Relaxed structures: amorphous La0.5Y0.5O1.29N0.14 on 4H-SiC

The learned potential PET-MAD made the insulator by melting and quenching. DFT then relaxed each cell, the stacks only partly.

A periodic stack with two interfaces, and hydrogen caps where the channel is cut (C120H24La18N6O57Si120Y18), relaxed in r2SCAN:
363
Lattice="9.2284 5.328 0 -9.2284 5.328 0 0 0 45.7144" pbc="T T T"
Si 0.02 0.021 0.424
Si -1.539 7.962 0.394
C -0.013 1.799 0.611
C 3.082 1.823 0.558
C -1.498 4.431 0.608
C 4.622 4.45 0.567
C 7.681 4.447 0.63
C -4.604 4.483 0.595
C 1.553 4.464 0.624
C -3.088 7.097 0.602
C 3.02 7.131 0.587
C 6.114 7.125 0.628
C -7.665 4.479 0.671
C 0.008 7.124 0.693
Si 3.083 1.795 2.448
Si 0.008 1.79 2.539
Si -4.608 4.45 2.477
Si -1.534 4.43 2.489
Si 1.549 4.438 2.487
Si 4.602 4.443 2.464
Si -3.09 7.093 2.527
Si 3.066 7.103 2.48
Si 6.133 7.113 2.497
Si -7.67 4.446 2.563
Si 7.68 4.442 2.595
Si 0.009 7.094 2.569
C -1.538 0.888 3.142
C 1.538 0.888 3.142
C -6.152 3.552 3.142
C -3.076 3.552 3.142
C 0 3.552 3.142
C 3.076 3.552 3.142
C 6.152 3.552 3.142
C -4.614 6.216 3.142
C -1.538 6.216 3.142
C 1.538 6.216 3.142
C 4.614 6.216 3.142
C 0 8.88 3.142
Si -1.538 0.888 5.036
Si 1.538 0.888 5.036
Si -6.152 3.552 5.036
Si -3.076 3.552 5.036
Si 0 3.552 5.036
Si 3.076 3.552 5.036
Si 6.152 3.552 5.036
Si -4.614 6.216 5.036
Si -1.538 6.216 5.036
Si 1.538 6.216 5.036
Si 4.614 6.216 5.036
Si 0 8.88 5.036
C -3.076 1.776 5.666
C 0 1.776 5.666
C 3.076 1.776 5.666
C -7.69 4.44 5.666
C -4.614 4.44 5.666
C -1.538 4.44 5.666
C 1.538 4.44 5.666
C 4.614 4.44 5.666
C 7.69 4.44 5.666
C -3.076 7.104 5.666
C 0 7.104 5.666
C 3.076 7.104 5.666
Si -3.076 1.776 7.554
Si 0 1.776 7.554
Si 3.076 1.776 7.554
Si -7.69 4.44 7.554
Si -4.614 4.44 7.554
Si -1.538 4.44 7.554
Si 1.538 4.44 7.554
Si 4.614 4.44 7.554
Si 7.69 4.44 7.554
Si -3.076 7.104 7.554
Si 0 7.104 7.554
Si 3.076 7.104 7.554
C 0 0 8.178
C -4.614 2.664 8.178
C -1.538 2.664 8.178
C 1.538 2.664 8.178
C 4.614 2.664 8.178
C -6.152 5.328 8.178
C -3.076 5.328 8.178
C 0 5.328 8.178
C 3.076 5.328 8.178
C 6.152 5.328 8.178
C -1.538 7.992 8.178
C 1.538 7.992 8.178
Si 0 0 10.071
Si -4.614 2.664 10.071
Si -1.538 2.664 10.071
Si 1.538 2.664 10.071
Si 4.614 2.664 10.071
Si -6.152 5.328 10.071
Si -3.076 5.328 10.071
Si 0 5.328 10.071
Si 3.076 5.328 10.071
Si 6.152 5.328 10.071
Si -1.538 7.992 10.071
Si 1.538 7.992 10.071
C -3.076 1.776 10.702
C 0 1.776 10.702
C 3.076 1.776 10.702
C -7.69 4.44 10.702
C -4.614 4.44 10.702
C -1.538 4.44 10.702
C 1.538 4.44 10.702
C 4.614 4.44 10.702
C 7.69 4.44 10.702
C -3.076 7.104 10.702
C 0 7.104 10.702
C 3.076 7.104 10.702
H -3.076 1.776 11.772
H 0 1.776 11.772
H 3.076 1.776 11.772
H -7.69 4.44 11.772
H -4.614 4.44 11.772
H -1.538 4.44 11.772
H 1.538 4.44 11.772
H 4.614 4.44 11.772
H 7.69 4.44 11.772
H -3.076 7.104 11.772
H 0 7.104 11.772
H 3.076 7.104 11.772
H -3.076 1.776 15.632
H 0 1.776 15.632
H 3.076 1.776 15.632
H -7.69 4.44 15.632
H -4.614 4.44 15.632
H -1.538 4.44 15.632
H 1.538 4.44 15.632
H 4.614 4.44 15.632
H 7.69 4.44 15.632
H -3.076 7.104 15.632
H 0 7.104 15.632
H 3.076 7.104 15.632
C -3.076 1.776 16.702
C 0 1.776 16.702
C 3.076 1.776 16.702
C -7.69 4.44 16.702
C -4.614 4.44 16.702
C -1.538 4.44 16.702
C 1.538 4.44 16.702
C 4.614 4.44 16.702
C 7.69 4.44 16.702
C -3.076 7.104 16.702
C 0 7.104 16.702
C 3.076 7.104 16.702
Si 0 0 17.333
Si -4.614 2.664 17.333
Si -1.538 2.664 17.333
Si 1.538 2.664 17.333
Si 4.614 2.664 17.333
Si -6.152 5.328 17.333
Si -3.076 5.328 17.333
Si 0 5.328 17.333
Si 3.076 5.328 17.333
Si 6.152 5.328 17.333
Si -1.538 7.992 17.333
Si 1.538 7.992 17.333
C 0 0 19.227
C -4.614 2.664 19.227
C -1.538 2.664 19.227
C 1.538 2.664 19.227
C 4.614 2.664 19.227
C -6.152 5.328 19.227
C -3.076 5.328 19.227
C 0 5.328 19.227
C 3.076 5.328 19.227
C 6.152 5.328 19.227
C -1.538 7.992 19.227
C 1.538 7.992 19.227
Si -3.076 1.776 19.85
Si 0 1.776 19.85
Si 3.076 1.776 19.85
Si -7.69 4.44 19.85
Si -4.614 4.44 19.85
Si -1.538 4.44 19.85
Si 1.538 4.44 19.85
Si 4.614 4.44 19.85
Si 7.69 4.44 19.85
Si -3.076 7.104 19.85
Si 0 7.104 19.85
Si 3.076 7.104 19.85
C -3.076 1.776 21.738
C 0 1.776 21.738
C 3.076 1.776 21.738
C -7.69 4.44 21.738
C -4.614 4.44 21.738
C -1.538 4.44 21.738
C 1.538 4.44 21.738
C 4.614 4.44 21.738
C 7.69 4.44 21.738
C -3.076 7.104 21.738
C 0 7.104 21.738
C 3.076 7.104 21.738
Si -1.538 0.888 22.369
Si 1.538 0.888 22.369
Si -6.152 3.552 22.369
Si -3.076 3.552 22.369
Si 0 3.552 22.369
Si 3.076 3.552 22.369
Si 6.152 3.552 22.369
Si -4.614 6.216 22.369
Si -1.538 6.216 22.369
Si 1.538 6.216 22.369
Si 4.614 6.216 22.369
Si 0 8.88 22.369
C -1.538 0.888 24.262
C 1.538 0.888 24.262
C -6.152 3.552 24.262
C -3.076 3.552 24.262
C 0 3.552 24.262
C 3.076 3.552 24.262
C 6.152 3.552 24.262
C -4.614 6.216 24.262
C -1.538 6.216 24.262
C 1.538 6.216 24.262
C 4.614 6.216 24.262
C 0 8.88 24.262
Si 1.534 4.426 24.834
Si 4.623 4.427 24.83
Si 3.075 7.12 24.842
Si -3.07 1.789 24.892
Si -0.002 1.769 24.911
Si -4.603 4.442 24.943
Si -1.55 4.438 24.929
Si -6.146 7.085 24.925
Si -3.079 7.093 24.926
Si -0.015 7.101 24.896
Si -1.533 9.769 24.886
Si 1.541 9.757 24.918
C 1.557 4.397 26.742
C 4.629 4.417 26.737
C -3.085 1.789 26.754
C -0.003 1.758 26.806
C -4.59 4.427 26.835
C -1.54 4.415 26.831
C -6.136 7.069 26.819
C -3.077 7.096 26.819
C -0.031 7.062 26.771
C 3.068 7.105 26.75
C 1.547 9.708 26.802
C -1.54 9.765 26.755
Si 3.092 5.323 26.93
Si 6.162 5.358 27.328
Si 1.558 2.604 27.419
Si 0.011 5.278 27.391
Si 1.493 7.909 27.42
Si -4.608 7.971 27.448
Si -1.546 8.002 27.419
Si 0.014 10.614 27.385
Si -1.561 2.64 27.466
Si -6.134 5.269 27.539
Si 4.612 7.984 27.454
Si -3.06 5.326 27.561
O 6.04 5.387 28.926
O 1.542 2.696 29.045
O 0.246 5.144 28.984
O 1.434 7.679 29.042
O 0.059 10.568 29.02
O -1.631 2.526 29.111
O 4.65 2.851 29.081
O 4.492 7.835 29.052
O -1.51 8.12 29.053
N -6.148 5.222 29.216
O -2.993 5.447 29.186
La 2.702 4.57 30.116
Y 1.486 9.476 30.245
Y 0.022 1.699 30.346
Y 6.308 3.903 30.464
La -0.506 6.553 30.543
Y 5.849 7.04 30.476
La -4.811 6.289 30.704
O 4.628 5.359 31.257
O 7.58 5.617 31.265
O 3.357 2.879 31.541
O -2.544 7.369 31.637
O -7.618 5.852 31.747
O 1.247 5.034 31.787
O 0.679 8.045 32.137
O -0.327 2.667 32.284
O -3.456 2.173 32.713
Y 1.854 2.737 32.995
La -2.119 4.23 33.078
Y -1.381 0.947 33.382
Y 4.449 5.702 33.456
La -7.129 4.416 33.616
O -4.462 4.954 33.621
Y 1.248 6.174 33.698
La -1.619 8.2 33.681
O -0.954 5.941 33.948
O 6.301 4.751 33.954
O 3.034 7.427 34.003
O 2.642 4.454 34.239
O -0.044 10.094 34.418
O 2.379 1.42 34.657
O -1.728 2.688 34.69
Y -4.355 3.114 35.058
Y -4.712 6.292 35.599
N -2.838 7.638 35.724
O 5.138 6.42 35.826
O -6.3 4.145 35.949
O 0.889 6.042 35.955
Y 2.123 3.981 36.42
Y 6.286 4.572 36.375
Y -1.453 6.004 36.41
N -3.141 4.477 36.477
La -8.078 5.827 36.691
Y -1.681 2.458 36.848
Y 2.352 7.387 37.006
O 8.047 5.633 37.063
O 3.417 2.124 37.277
N 0.426 2.894 37.372
O 2.905 5.372 37.838
O 0.887 8.145 38.394
O 6.114 4.286 38.568
O -2.03 6.184 38.562
O 3.738 8.125 38.618
O -2.625 1.907 38.912
La -3.437 4.116 38.994
O -8.251 5.782 39.062
La -4.193 7.615 39.095
Y 7.893 5.554 39.496
La 4.373 5.915 39.488
La 1.38 2.682 39.634
O -5.039 5.44 39.924
La -0.522 7.079 39.927
La -6.939 4.022 39.959
O 3.546 3.728 40.442
O -0.224 9.177 41.135
O -0.314 2.098 41.201
O 6.338 5.299 41.206
O -2.814 7.216 41.172
O 0.673 5.57 41.321
O 3.421 7.299 41.384
O -2.955 3.961 41.482
O -6.727 6.731 41.654
La -4.441 5.687 42.378
La 5.735 7.203 42.455
La -2.299 8.91 42.544
La -0.84 4.171 42.554
Y 3.103 3.392 42.653
La 0.794 0.762 42.823
Y 1.876 6.719 42.8
N -4.422 7.955 43.818
N 1.342 2.775 43.911
O -6.287 5.337 44.04
O 3.082 5.32 44.001
O -1.609 2.51 44.066
O -2.821 5.307 44.056
O 6.346 5.355 44.078
O 0.153 5.638 44.126
O 4.43 8.051 44.09
O 1.18 8.293 44.118
Si 4.631 2.681 45.503
Si 1.537 2.726 45.574
Si -6.135 5.386 45.638
Si -1.584 2.65 45.677
Si -4.671 2.708 45.683
Si -3.016 5.305 45.652
Si 3.077 5.341 45.653
Si 0.039 5.359 45.71
Si 6.122 5.375 45.672
Si 1.48 8.074 45.693

A periodic stack with two interfaces, and hydrogen caps where the channel is cut (C120H24La18N6O57Si120Y18), relaxed in r2SCAN:
363
Lattice="9.2284 5.328 0 -9.2284 5.328 0 0 0 45.9411" pbc="T T T"
Si -0.022 0.02 0.04
Si -0.055 5.341 0.047
Si -1.566 8.004 0.003
Si 1.534 2.649 0.478
C 3.084 7.107 0.531
C -3.063 1.802 0.571
C -1.555 4.444 0.645
C 4.62 4.449 0.622
C -4.618 4.473 0.599
C 1.527 4.451 0.631
C 7.684 4.45 0.639
C -3.095 7.128 0.645
C -0.003 7.117 0.599
C 1.526 9.765 0.584
C -0.023 1.79 0.685
C -6.145 7.1 0.66
Si -3.077 1.785 2.476
Si -4.615 4.44 2.487
Si -1.551 4.44 2.512
Si 4.624 4.447 2.5
Si -3.077 7.11 2.508
Si -0.002 7.112 2.49
Si 3.082 7.108 2.456
Si -1.54 9.762 2.51
Si 1.538 9.752 2.482
Si -0.014 1.774 2.577
Si 1.536 4.451 2.565
Si -6.14 7.094 2.569
C -1.538 0.888 3.142
C 1.538 0.888 3.142
C -6.152 3.552 3.142
C -3.076 3.552 3.142
C 0 3.552 3.142
C 3.076 3.552 3.142
C 6.152 3.552 3.142
C -4.614 6.216 3.142
C -1.538 6.216 3.142
C 1.538 6.216 3.142
C 4.614 6.216 3.142
C 0 8.88 3.142
Si -1.538 0.888 5.036
Si 1.538 0.888 5.036
Si -6.152 3.552 5.036
Si -3.076 3.552 5.036
Si 0 3.552 5.036
Si 3.076 3.552 5.036
Si 6.152 3.552 5.036
Si -4.614 6.216 5.036
Si -1.538 6.216 5.036
Si 1.538 6.216 5.036
Si 4.614 6.216 5.036
Si 0 8.88 5.036
C -3.076 1.776 5.666
C 0 1.776 5.666
C 3.076 1.776 5.666
C -7.69 4.44 5.666
C -4.614 4.44 5.666
C -1.538 4.44 5.666
C 1.538 4.44 5.666
C 4.614 4.44 5.666
C 7.69 4.44 5.666
C -3.076 7.104 5.666
C 0 7.104 5.666
C 3.076 7.104 5.666
Si -3.076 1.776 7.554
Si 0 1.776 7.554
Si 3.076 1.776 7.554
Si -7.69 4.44 7.554
Si -4.614 4.44 7.554
Si -1.538 4.44 7.554
Si 1.538 4.44 7.554
Si 4.614 4.44 7.554
Si 7.69 4.44 7.554
Si -3.076 7.104 7.554
Si 0 7.104 7.554
Si 3.076 7.104 7.554
C 0 0 8.178
C -4.614 2.664 8.178
C -1.538 2.664 8.178
C 1.538 2.664 8.178
C 4.614 2.664 8.178
C -6.152 5.328 8.178
C -3.076 5.328 8.178
C 0 5.328 8.178
C 3.076 5.328 8.178
C 6.152 5.328 8.178
C -1.538 7.992 8.178
C 1.538 7.992 8.178
Si 0 0 10.071
Si -4.614 2.664 10.071
Si -1.538 2.664 10.071
Si 1.538 2.664 10.071
Si 4.614 2.664 10.071
Si -6.152 5.328 10.071
Si -3.076 5.328 10.071
Si 0 5.328 10.071
Si 3.076 5.328 10.071
Si 6.152 5.328 10.071
Si -1.538 7.992 10.071
Si 1.538 7.992 10.071
C -3.076 1.776 10.702
C 0 1.776 10.702
C 3.076 1.776 10.702
C -7.69 4.44 10.702
C -4.614 4.44 10.702
C -1.538 4.44 10.702
C 1.538 4.44 10.702
C 4.614 4.44 10.702
C 7.69 4.44 10.702
C -3.076 7.104 10.702
C 0 7.104 10.702
C 3.076 7.104 10.702
H -3.076 1.776 11.772
H 0 1.776 11.772
H 3.076 1.776 11.772
H -7.69 4.44 11.772
H -4.614 4.44 11.772
H -1.538 4.44 11.772
H 1.538 4.44 11.772
H 4.614 4.44 11.772
H 7.69 4.44 11.772
H -3.076 7.104 11.772
H 0 7.104 11.772
H 3.076 7.104 11.772
H -3.076 1.776 15.632
H 0 1.776 15.632
H 3.076 1.776 15.632
H -7.69 4.44 15.632
H -4.614 4.44 15.632
H -1.538 4.44 15.632
H 1.538 4.44 15.632
H 4.614 4.44 15.632
H 7.69 4.44 15.632
H -3.076 7.104 15.632
H 0 7.104 15.632
H 3.076 7.104 15.632
C -3.076 1.776 16.702
C 0 1.776 16.702
C 3.076 1.776 16.702
C -7.69 4.44 16.702
C -4.614 4.44 16.702
C -1.538 4.44 16.702
C 1.538 4.44 16.702
C 4.614 4.44 16.702
C 7.69 4.44 16.702
C -3.076 7.104 16.702
C 0 7.104 16.702
C 3.076 7.104 16.702
Si 0 0 17.333
Si -4.614 2.664 17.333
Si -1.538 2.664 17.333
Si 1.538 2.664 17.333
Si 4.614 2.664 17.333
Si -6.152 5.328 17.333
Si -3.076 5.328 17.333
Si 0 5.328 17.333
Si 3.076 5.328 17.333
Si 6.152 5.328 17.333
Si -1.538 7.992 17.333
Si 1.538 7.992 17.333
C 0 0 19.227
C -4.614 2.664 19.227
C -1.538 2.664 19.227
C 1.538 2.664 19.227
C 4.614 2.664 19.227
C -6.152 5.328 19.227
C -3.076 5.328 19.227
C 0 5.328 19.227
C 3.076 5.328 19.227
C 6.152 5.328 19.227
C -1.538 7.992 19.227
C 1.538 7.992 19.227
Si -3.076 1.776 19.85
Si 0 1.776 19.85
Si 3.076 1.776 19.85
Si -7.69 4.44 19.85
Si -4.614 4.44 19.85
Si -1.538 4.44 19.85
Si 1.538 4.44 19.85
Si 4.614 4.44 19.85
Si 7.69 4.44 19.85
Si -3.076 7.104 19.85
Si 0 7.104 19.85
Si 3.076 7.104 19.85
C -3.076 1.776 21.738
C 0 1.776 21.738
C 3.076 1.776 21.738
C -7.69 4.44 21.738
C -4.614 4.44 21.738
C -1.538 4.44 21.738
C 1.538 4.44 21.738
C 4.614 4.44 21.738
C 7.69 4.44 21.738
C -3.076 7.104 21.738
C 0 7.104 21.738
C 3.076 7.104 21.738
Si -1.538 0.888 22.369
Si 1.538 0.888 22.369
Si -6.152 3.552 22.369
Si -3.076 3.552 22.369
Si 0 3.552 22.369
Si 3.076 3.552 22.369
Si 6.152 3.552 22.369
Si -4.614 6.216 22.369
Si -1.538 6.216 22.369
Si 1.538 6.216 22.369
Si 4.614 6.216 22.369
Si 0 8.88 22.369
C -1.538 0.888 24.262
C 1.538 0.888 24.262
C -6.152 3.552 24.262
C -3.076 3.552 24.262
C 0 3.552 24.262
C 3.076 3.552 24.262
C 6.152 3.552 24.262
C -4.614 6.216 24.262
C -1.538 6.216 24.262
C 1.538 6.216 24.262
C 4.614 6.216 24.262
C 0 8.88 24.262
Si 3.063 1.772 24.832
Si 4.618 4.449 24.843
Si -3.069 7.096 24.85
Si -3.066 1.77 24.929
Si -0.005 1.77 24.934
Si -4.609 4.432 24.883
Si -1.533 4.429 24.922
Si 1.526 4.436 24.898
Si 7.694 4.444 24.934
Si 0.005 7.106 24.917
Si 3.081 7.108 24.88
Si 1.535 9.762 24.901
C 4.609 4.438 26.745
C -6.165 7.092 26.732
C 3.111 7.099 26.735
C 0.008 1.745 26.84
C -4.594 4.442 26.75
C -1.515 4.422 26.826
C 1.531 4.416 26.785
C -3.072 7.077 26.783
C 0.011 7.097 26.815
C 6.166 7.085 26.827
C -1.551 9.754 26.825
C 1.55 9.756 26.769
Si -4.623 7.982 26.984
Si -6.138 5.306 27.337
Si 3.061 5.335 27.329
Si 1.539 2.639 27.433
Si -4.595 2.677 27.397
Si -3.059 5.287 27.431
Si -1.536 7.984 27.439
Si 1.593 7.982 27.402
Si -1.525 2.634 27.498
Si 0.023 5.325 27.468
Si 6.13 5.303 27.535
Si 0.011 10.596 27.525
O 3.059 5.332 28.936
O -6.086 5.471 28.948
O -4.597 2.836 29.024
O 1.726 7.945 29.003
O 1.684 2.559 29.077
O -3.018 5.284 29.059
O 0.097 5.288 29.126
O -1.685 7.846 29.052
O -1.506 2.617 29.155
N 5.915 5.21 29.218
N 0.037 10.496 29.229
Y 1.854 4.313 30.426
Y -4.701 4.7 30.434
Y -7.628 6 30.421
Y 7.581 6.04 30.429
Y -3.487 8.515 30.387
Y -1.442 4.483 30.558
La 4.15 6.564 30.572
La 0.172 7.975 30.573
O 3.886 4.162 31.334
O -4.305 6.65 31.359
O -1.759 9.169 31.442
O 1.907 6.296 31.546
O -6.564 4.351 31.629
O -3.182 3.721 31.757
O 0.253 3.699 31.804
O 0.008 0.708 32.029
O -1.211 6.171 32.057
O 5.944 6.04 32.389
La -3.173 6.346 33.32
La 0.732 5.9 33.429
La 7.864 4.614 33.546
Y 4.197 4.762 33.485
Y -3.361 2.565 33.59
La 0.645 2.218 33.673
Y -6.612 3.909 33.825
O 0.525 8.352 33.819
O -3.415 8.636 33.917
O 3.789 7.127 33.989
O 2.131 3.996 34.072
O -4.169 4.486 34.549
O -1.502 2.034 34.644
O -7.266 5.872 34.569
O 4.302 4.826 35.703
O -2.032 6.59 35.679
O 1.294 6.049 35.821
O -1.383 9.82 36.055
O 2.451 8.809 36.185
Y 3.664 6.895 36.308
La 0.176 7.919 36.327
La -3.434 8.513 36.382
La 2.157 3.984 36.539
La -2.987 4.507 36.654
Y -1.511 1.228 36.841
La -6.944 5.762 36.879
O 0.581 2.079 37.053
O 3.754 2.223 37.09
N -3.592 2.196 37.212
O 3.015 5.463 38.107
N -3.815 5.369 38.618
O 0.66 8.093 38.648
O 5.836 3.555 38.907
N 7.892 6.027 39.074
O -0.347 4.194 39.321
O -6.869 6.223 39.313
Y -4.819 7.192 39.347
La 5.331 5.936 39.365
Y 0.314 2.022 39.584
La -5.561 3.874 39.743
La 1.255 6.032 39.672
La -1.107 9.088 39.816
Y -2.233 5.085 40.225
O 3.398 6.985 40.363
O -0.971 6.791 40.907
O -3.552 3.716 41.201
O -4.056 6.671 41.397
O 5.748 5.446 41.644
O 0.296 1.952 41.841
O -6.244 4.029 41.83
O 1.402 5.446 41.975
O -0.684 9.537 42.05
La 3.506 6.832 42.722
Y -1.608 0.99 42.816
La -3.321 8.649 42.765
Y -4.439 4.915 42.903
Y -7.913 4.649 43.016
Y -0.189 6.935 42.997
La 1.139 3.596 43.262
N 1.494 7.991 44.046
O -4.535 2.861 44.226
O 4.461 2.638 44.32
O -1.281 2.686 44.261
O 2.991 5.101 44.283
O 6.203 5.309 44.286
O -2.96 5.444 44.311
O -6.221 5.458 44.286
O -1.632 7.978 44.313
O -0.081 0.261 44.383
O -0.031 5.25 44.36
Si 1.531 7.986 45.762
Si -4.59 2.715 45.857
Si -1.526 2.706 45.871
Si 4.605 2.681 45.93
Si -6.172 5.335 45.914
Si 3.099 5.306 45.893
Si 6.161 5.34 45.912
Si -3.059 5.37 45.914
